Relaxed structures: Pm-3m YMg(100) on Pnnm RuP2(101)

5 cells of YMg(100) on 2 of RuP2(101), with [02-1] along [11-1]; the film is strained by −2.0% and −2.4% in the plane and +3.0% along its normal. The learned potential PET-MAD placed the film on the substrate, for up to three pairs of terminations. DFT then relaxed up to 6 Å on each side of the interface, with the rest of the substrate held and the rest of the film rigid, and the same atoms of each slab alone.

The interface (20 Mg, 72 P, 36 Ru and 20 Y atoms), relaxed in r2SCAN+rVV10:
148
Lattice="5.8654 5.8914 0 -5.8654 5.8914 0 0 0 50.4" pbc="T T F"
P -1.045 3.719 6.939
P -3.979 5.123 6.934
P 1.887 5.123 6.934
P -1.045 9.611 6.939
Ru 2.664 3.01 7.344
Ru -0.266 5.83 7.343
Ru 5.599 5.83 7.343
Ru 2.664 8.901 7.344
P -2.465 6.647 7.45
P 3.4 6.647 7.45
P 0.466 2.193 7.451
P 0.467 8.085 7.451
P -2.476 3.682 9.343
P 3.39 3.682 9.343
P 0.46 5.158 9.343
P 0.459 11.049 9.343
Ru 1.174 2.941 9.769
Ru -1.756 5.899 9.769
Ru 4.109 5.899 9.769
Ru 1.174 8.832 9.769
P -1.023 2.196 10.143
P -3.952 6.642 10.142
P 1.914 6.642 10.142
P -1.023 8.088 10.143
P 1.951 3.69 11.84
P -0.981 5.147 11.84
P 4.884 5.147 11.84
P 1.951 9.581 11.84
Ru -0.261 2.946 12.248
Ru -3.193 5.891 12.248
Ru 2.672 5.891 12.248
Ru -0.261 8.837 12.248
P 0.46 0.744 12.656
P 0.46 6.636 12.656
P -2.473 8.093 12.656
P 3.392 8.093 12.656
P 0.528 3.69 14.354
P -2.404 5.147 14.354
P 3.461 5.147 14.354
P 0.528 9.581 14.354
Ru -1.684 2.946 14.762
Ru -4.616 5.891 14.762
Ru 1.249 5.891 14.762
Ru -1.684 8.837 14.762
P 1.97 2.202 15.17
P -0.963 6.636 15.17
P 4.902 6.636 15.17
P 1.969 8.093 15.17
P -0.894 3.69 16.869
P -3.827 5.147 16.869
P 2.038 5.147 16.869
P -0.894 9.581 16.869
Ru 2.759 2.946 17.276
Ru -0.174 5.891 17.276
Ru 5.692 5.891 17.276
Ru 2.759 8.837 17.276
P 0.547 2.201 17.684
P -2.386 6.636 17.684
P 3.479 6.636 17.684
P 0.547 8.093 17.684
P -2.317 3.69 19.383
P 3.548 3.69 19.383
P 0.615 5.147 19.383
P 0.615 11.039 19.383
Ru 1.336 2.946 19.791
Ru -1.597 5.891 19.791
Ru 4.269 5.891 19.791
Ru 1.336 8.837 19.791
P -0.876 2.202 20.198
P -3.809 6.636 20.198
P 2.056 6.636 20.198
P -0.876 8.093 20.198
P 2.125 3.69 21.897
P -0.807 5.147 21.897
P 5.058 5.147 21.897
P 2.125 9.581 21.897
Ru -0.087 2.946 22.305
Ru -3.02 5.891 22.305
Ru 2.846 5.891 22.305
Ru -0.087 8.837 22.305
P 0.634 0.744 22.712
P 0.634 6.636 22.712
P -2.299 8.093 22.712
P 3.566 8.093 22.712
P 0.699 3.679 24.395
P -2.236 5.141 24.394
P 3.642 5.135 24.415
P 0.694 9.589 24.421
Ru -1.511 2.951 24.8
Ru -4.447 5.89 24.842
Ru 1.436 5.869 24.774
Ru -1.491 8.832 24.818
P 2.155 2.205 25.227
P -0.78 6.637 25.192
P 2.143 8.071 25.173
P 5.074 6.63 25.265
P 2.098 5.074 26.944
P -0.825 3.722 26.953
P -3.732 5.166 27.014
P -0.793 9.575 27.094
Ru -0.048 5.858 27.225
Ru 2.846 8.838 27.242
Ru -2.959 8.755 27.318
Ru 5.795 5.943 27.409
P 3.557 6.674 27.622
P 0.671 2.26 27.709
P 0.709 8.003 27.743
P -2.224 6.565 27.765
Y 3.337 4.774 29.438
Y -1.347 2.464 29.548
Y 1.096 9.952 29.457
Y -0.385 6.477 29.845
Y -3.852 7.338 29.868
Mg 0.895 3.94 31.782
Mg -2.545 4.906 31.817
Mg 5.528 6.045 31.774
Mg 2.174 7.36 31.774
Mg -1.409 8.707 31.868
Y -1.365 2.627 33.742
Y -3.762 7.344 33.685
Y 3.219 5.028 33.795
Y -0.27 6.228 33.764
Y 0.963 9.719 33.771
Mg -0.244 0.296 35.667
Mg 0.929 3.831 35.667
Mg -2.59 5.009 35.667
Mg 2.102 7.366 35.667
Mg -1.417 8.544 35.667
Y -1.417 2.653 37.624
Y 3.275 5.009 37.624
Y -0.244 6.188 37.624
Y -3.763 7.366 37.624
Y 0.929 9.723 37.624
Mg -0.242 0.295 39.558
Mg 0.931 3.83 39.558
Mg -2.588 5.009 39.558
Mg 2.104 7.365 39.558
Mg -1.415 8.543 39.558
Y -1.417 2.651 41.522
Y 3.275 5.008 41.522
Y -0.244 6.186 41.522
Y -3.763 7.365 41.522
Y 0.929 9.721 41.522
Mg -0.243 0.294 43.526
Mg 0.93 3.829 43.526
Mg -2.589 5.007 43.526
Mg 2.103 7.364 43.526
Mg -1.416 8.542 43.526

The strained slab of Pm-3m YMg(100) alone (20 Mg and 20 Y atoms), relaxed in r2SCAN+rVV10:
40
Lattice="5.8654 5.8914 0 -5.8654 5.8914 0 0 0 26.88" pbc="T T F"
Y -1.333 2.561 6.718
Y 3.36 4.917 6.718
Y -0.16 6.095 6.718
Y -3.679 7.274 6.718
Y 1.013 9.63 6.718
Mg -0.16 0.204 8.548
Mg 1.013 3.739 8.548
Mg -2.506 4.917 8.548
Mg 2.187 7.274 8.548
Mg -1.333 8.452 8.548
Y -1.333 2.561 10.443
Y 3.36 4.917 10.443
Y -0.16 6.095 10.443
Y -3.679 7.274 10.443
Y 1.013 9.63 10.443
Mg -0.16 0.204 12.404
Mg 1.013 3.739 12.404
Mg -2.506 4.917 12.404
Mg 2.186 7.274 12.404
Mg -1.333 8.452 12.404
Y -1.333 2.56 14.362
Y 3.36 4.917 14.362
Y -0.16 6.095 14.362
Y -3.679 7.274 14.362
Y 1.013 9.63 14.362
Mg -0.158 0.203 16.296
Mg 1.015 3.738 16.296
Mg -2.504 4.916 16.296
Mg 2.188 7.273 16.296
Mg -1.331 8.451 16.296
Y -1.333 2.559 18.259
Y 3.359 4.915 18.259
Y -0.16 6.094 18.259
Y -3.679 7.272 18.259
Y 1.013 9.629 18.259
Mg -0.158 0.201 20.264
Mg 1.015 3.736 20.264
Mg -2.505 4.914 20.264
Mg 2.188 7.271 20.264
Mg -1.332 8.449 20.264

The interface (20 Mg, 72 P, 36 Ru and 20 Y atoms), relaxed in r2SCAN+rVV10:
148
Lattice="5.8654 5.8914 0 -5.8654 5.8914 0 0 0 50.4" pbc="T T F"
P -1.045 3.719 7.304
P -3.979 5.123 7.299
P 1.887 5.123 7.299
P -1.045 9.611 7.304
Ru 2.664 3.01 7.709
Ru -0.266 5.83 7.707
Ru 5.599 5.83 7.707
Ru 2.664 8.901 7.709
P 0.466 2.193 7.816
P -2.465 6.647 7.814
P 3.4 6.647 7.814
P 0.467 8.085 7.816
P -2.476 3.682 9.708
P 3.39 3.682 9.708
P 0.46 5.158 9.708
P 0.459 11.049 9.708
Ru 1.174 2.941 10.134
Ru -1.756 5.899 10.133
Ru 4.109 5.899 10.133
Ru 1.174 8.832 10.134
P -1.023 2.196 10.508
P -3.952 6.642 10.507
P 1.914 6.642 10.507
P -1.023 8.088 10.508
P 1.951 3.69 12.205
P -0.981 5.147 12.205
P 4.884 5.147 12.205
P 1.951 9.581 12.205
Ru -0.261 2.946 12.613
Ru -3.193 5.891 12.613
Ru 2.672 5.891 12.613
Ru -0.261 8.837 12.613
P 0.46 0.744 13.021
P 0.46 6.636 13.021
P -2.473 8.093 13.021
P 3.392 8.093 13.021
P 0.528 3.69 14.719
P -2.404 5.147 14.719
P 3.461 5.147 14.719
P 0.528 9.581 14.719
Ru -1.684 2.946 15.127
Ru -4.616 5.891 15.127
Ru 1.249 5.891 15.127
Ru -1.684 8.837 15.127
P 1.97 2.202 15.535
P -0.963 6.636 15.535
P 4.902 6.636 15.535
P 1.969 8.093 15.535
P -0.894 3.69 17.233
P -3.827 5.147 17.233
P 2.038 5.147 17.233
P -0.894 9.581 17.233
Ru 2.759 2.946 17.641
Ru -0.174 5.891 17.641
Ru 5.692 5.891 17.641
Ru 2.759 8.837 17.641
P 0.547 2.201 18.049
P -2.386 6.636 18.049
P 3.479 6.636 18.049
P 0.547 8.093 18.049
P -2.317 3.69 19.748
P 3.548 3.69 19.748
P 0.615 5.147 19.748
P 0.615 11.039 19.748
Ru 1.336 2.946 20.155
Ru -1.597 5.891 20.155
Ru 4.269 5.891 20.155
Ru 1.336 8.837 20.155
P -0.876 2.202 20.563
P -3.809 6.636 20.563
P 2.056 6.636 20.563
P -0.876 8.093 20.563
P 2.125 3.69 22.262
P -0.807 5.147 22.262
P 5.058 5.147 22.262
P 2.125 9.581 22.262
Ru -0.087 2.946 22.669
Ru -3.02 5.891 22.669
Ru 2.846 5.891 22.669
Ru -0.087 8.837 22.669
P 0.634 0.744 23.077
P 0.634 6.636 23.077
P -2.299 8.093 23.077
P 3.566 8.093 23.077
P 0.708 9.595 24.749
P 0.707 3.703 24.766
P -2.234 5.144 24.766
P 3.637 5.153 24.785
Ru -1.501 2.947 25.182
Ru -4.446 5.901 25.17
Ru 1.435 5.891 25.19
Ru -1.502 8.846 25.18
P 2.136 2.221 25.589
P -0.776 6.63 25.577
P 5.078 6.637 25.615
P 2.148 8.097 25.569
P -0.749 3.68 27.288
P -3.756 5.121 27.294
P -0.752 9.586 27.264
P 2.161 5.156 27.432
Ru 2.853 8.829 27.634
Ru 2.893 2.916 27.671
Ru -0.016 5.892 27.679
Ru 5.815 5.922 27.708
P -2.228 6.61 27.915
P 0.71 8.111 28.104
P 0.646 2.244 28.254
P 3.615 6.73 28.254
Mg -1.851 4.402 29.413
Mg 4.07 4.542 29.375
Mg 1.081 10.343 29.687
Mg -0.697 7.025 29.963
Mg -3.481 7.402 29.961
Y 1.162 4.309 30.273
Y 2.146 7.725 30.639
Y -0.567 1.091 30.683
Y -2.547 5.481 32.112
Y -1.53 9.055 32.053
Mg 1.652 2.044 33.26
Mg 3.176 5.728 33.291
Mg 0.129 6.621 33.269
Mg -1.385 2.939 33.36
Mg 0.888 10.215 33.505
Y -0.278 0.793 35.49
Y 0.895 4.328 35.49
Y -2.624 5.506 35.49
Y 2.068 7.863 35.49
Y -1.451 9.041 35.49
Mg -1.451 3.15 37.448
Mg 3.242 5.506 37.448
Mg -0.278 6.685 37.448
Mg -3.797 7.863 37.448
Mg 0.895 10.219 37.448
Y -0.28 0.795 39.392
Y 0.893 4.33 39.392
Y -2.626 5.508 39.392
Y 2.066 7.865 39.392
Y -1.453 9.043 39.392
Mg -1.45 3.151 41.344
Mg 3.243 5.508 41.344
Mg -0.277 6.686 41.344
Mg -3.796 7.865 41.344
Mg 0.896 10.221 41.344
Y -0.277 0.793 43.235
Y 0.896 4.328 43.235
Y -2.623 5.507 43.235
Y 2.069 7.863 43.235
Y -1.45 9.042 43.235

The strained slab of Pm-3m YMg(100) alone (20 Mg and 20 Y atoms), relaxed in r2SCAN+rVV10:
40
Lattice="5.8654 5.8914 0 -5.8654 5.8914 0 0 0 26.88" pbc="T T F"
Mg -1.311 3.1 6.568
Mg 3.381 5.457 6.568
Mg -0.138 6.635 6.568
Mg -3.657 7.814 6.568
Mg 1.035 10.17 6.568
Y -0.138 0.744 8.631
Y 1.035 4.279 8.631
Y -2.484 5.457 8.631
Y 2.208 7.814 8.631
Y -1.311 8.992 8.631
Mg -1.311 3.101 10.589
Mg 3.381 5.457 10.589
Mg -0.138 6.636 10.589
Mg -3.657 7.814 10.589
Mg 1.035 10.171 10.589
Y -0.139 0.745 12.518
Y 1.035 4.279 12.518
Y -2.485 5.458 12.518
Y 2.208 7.814 12.518
Y -1.312 8.993 12.518
Mg -1.312 3.101 14.476
Mg 3.381 5.458 14.476
Mg -0.139 6.636 14.476
Mg -3.658 7.814 14.476
Mg 1.034 10.171 14.476
Y -0.141 0.746 16.42
Y 1.032 4.281 16.42
Y -2.487 5.459 16.42
Y 2.205 7.816 16.42
Y -1.314 8.994 16.42
Mg -1.311 3.103 18.372
Mg 3.382 5.459 18.372
Mg -0.137 6.638 18.372
Mg -3.657 7.816 18.372
Mg 1.035 10.173 18.372
Y -0.138 0.745 20.264
Y 1.035 4.28 20.264
Y -2.484 5.458 20.264
Y 2.208 7.815 20.264
Y -1.311 8.993 20.264
